Relaxed crystal structures

BaCr5Fe3 (P4/nmm), relaxed in r2SCAN:
{"group": "P4/nmm", "origin": 2, "cell": {"a": 4.136, "c": 18.828}, "sites": [["Ba", "2c", 0.25, 0.25, 0.1009], ["Cr", "2c", 0.25, 0.25, 0.3446], ["Cr", "2c", 0.25, 0.25, 0.5005], ["Cr", "2c", 0.25, 0.25, 0.8036], ["Cr", "4f", 0.75, 0.25, 0.4226], ["Fe", "2c", 0.25, 0.25, 0.6596], ["Fe", "4f", 0.75, 0.25, 0.2685]]}

BaCr5Fe3 (P-3m1), relaxed in r2SCAN:
{"group": "P-3m1", "cell": {"a": 4.155, "c": 21.414}, "sites": [["Fe", "2d", "1/3", "2/3", 0.0185], ["Fe", "2c", 0, 0, 0.0555], ["Fe", "2d", "2/3", "1/3", 0.0968], ["Cr", "2d", "1/3", "2/3", 0.1354], ["Cr", "2c", 0, 0, 0.1767], ["Cr", "2d", "2/3", "1/3", 0.2167], ["Cr", "2d", "1/3", "2/3", 0.2597], ["Cr", "2c", 0, 0, 0.2955], ["Ba", "2d", "2/3", "1/3", 0.3999]]}

BaCr5Fe3 (P-3m1), relaxed in r2SCAN:
{"group": "P-3m1", "cell": {"a": 4.14, "c": 21.129}, "sites": [["Cr", "2d", "1/3", "2/3", 0.0203], ["Cr", "2c", 0, 0, 0.0611], ["Cr", "2d", "2/3", "1/3", 0.102], ["Cr", "2d", "1/3", "2/3", 0.1417], ["Cr", "2c", 0, 0, 0.182], ["Fe", "2d", "2/3", "1/3", 0.2286], ["Fe", "2d", "1/3", "2/3", 0.2668], ["Fe", "2c", 0, 0, 0.2941], ["Ba", "2d", "2/3", "1/3", 0.3996]]}

BaCr5Fe3 (P-3m1), relaxed in r2SCAN:
{"group": "P-3m1", "cell": {"a": 4.156, "c": 42.172}, "sites": [["Cr", "2d", "1/3", "2/3", 0.0102], ["Cr", "2c", 0, 0, 0.0305], ["Cr", "2d", "2/3", "1/3", 0.0509], ["Cr", "2d", "1/3", "2/3", 0.0712], ["Cr", "2c", 0, 0, 0.0916], ["Cr", "2d", "2/3", "1/3", 0.1118], ["Cr", "2d", "1/3", "2/3", 0.1322], ["Cr", "2c", 0, 0, 0.1529], ["Cr", "2d", "2/3", "1/3", 0.1724], ["Cr", "2d", "1/3", "2/3", 0.1934], ["Fe", "2c", 0, 0, 0.2134], ["Fe", "2d", "2/3", "1/3", 0.234], ["Fe", "2d", "1/3", "2/3", 0.2526], ["Fe", "2c", 0, 0, 0.2742], ["Fe", "2d", "2/3", "1/3", 0.291], ["Fe", "2d", "1/3", "2/3", 0.3066], ["Ba", "2c", 0, 0, 0.3575], ["Ba", "2d", "2/3", "1/3", 0.454]]}

BaCr5Fe3 (Amm2), relaxed in r2SCAN:
{"group": "Amm2", "cell": {"a": 4.091, "b": 4.089, "c": 39.767}, "sites": [["Fe", "2a", 0, 0, 0], ["Fe", "2b", 0.5, 0, 0.5], ["Cr", "2b", 0.5, 0, 0.0396], ["Cr", "2a", 0, 0, 0.5398], ["Cr", "2a", 0, 0, 0.0775], ["Cr", "2b", 0.5, 0, 0.5775], ["Cr", "2b", 0.5, 0, 0.1151], ["Cr", "2a", 0, 0, 0.6152], ["Cr", "2a", 0, 0, 0.1529], ["Cr", "2b", 0.5, 0, 0.653], ["Cr", "2b", 0.5, 0, 0.1896], ["Cr", "2a", 0, 0, 0.6897], ["Fe", "2a", 0, 0, 0.2288], ["Fe", "2b", 0.5, 0, 0.7286], ["Fe", "2b", 0.5, 0, 0.2612], ["Fe", "2a", 0, 0, 0.7612], ["Ba", "2a", 0, 0, 0.3326], ["Ba", "2b", 0.5, 0, 0.931]]}

BaCr5Fe3 (C2/m), relaxed in r2SCAN:
{"group": "C2/m", "cell": {"a": 7.198, "b": 4.16, "c": 41.966, "beta": 92.42}, "sites": [["Ba", "4i", 0.0872, 0, 0.3597], ["Ba", "4i", 0.2054, 0, 0.5442], ["Cr", "4i", 0.0076, 0, 0.0307], ["Cr", "4i", 0.0228, 0, 0.0921], ["Cr", "4i", 0.038, 0, 0.1537], ["Cr", "4i", 0.2904, 0, 0.8266], ["Cr", "4i", 0.3055, 0, 0.8875], ["Cr", "4i", 0.3207, 0, 0.9489], ["Cr", "4i", 0.3359, 0, 0.0102], ["Cr", "4i", 0.351, 0, 0.0716], ["Cr", "4i", 0.3662, 0, 0.133], ["Cr", "4i", 0.3814, 0, 0.1944], ["Fe", "4i", 0.053, 0, 0.2146], ["Fe", "4i", 0.0679, 0, 0.2757], ["Fe", "4i", 0.2614, 0, 0.7074], ["Fe", "4i", 0.2753, 0, 0.7647], ["Fe", "4i", 0.396, 0, 0.254], ["Fe", "4i", 0.4091, 0, 0.3083]]}
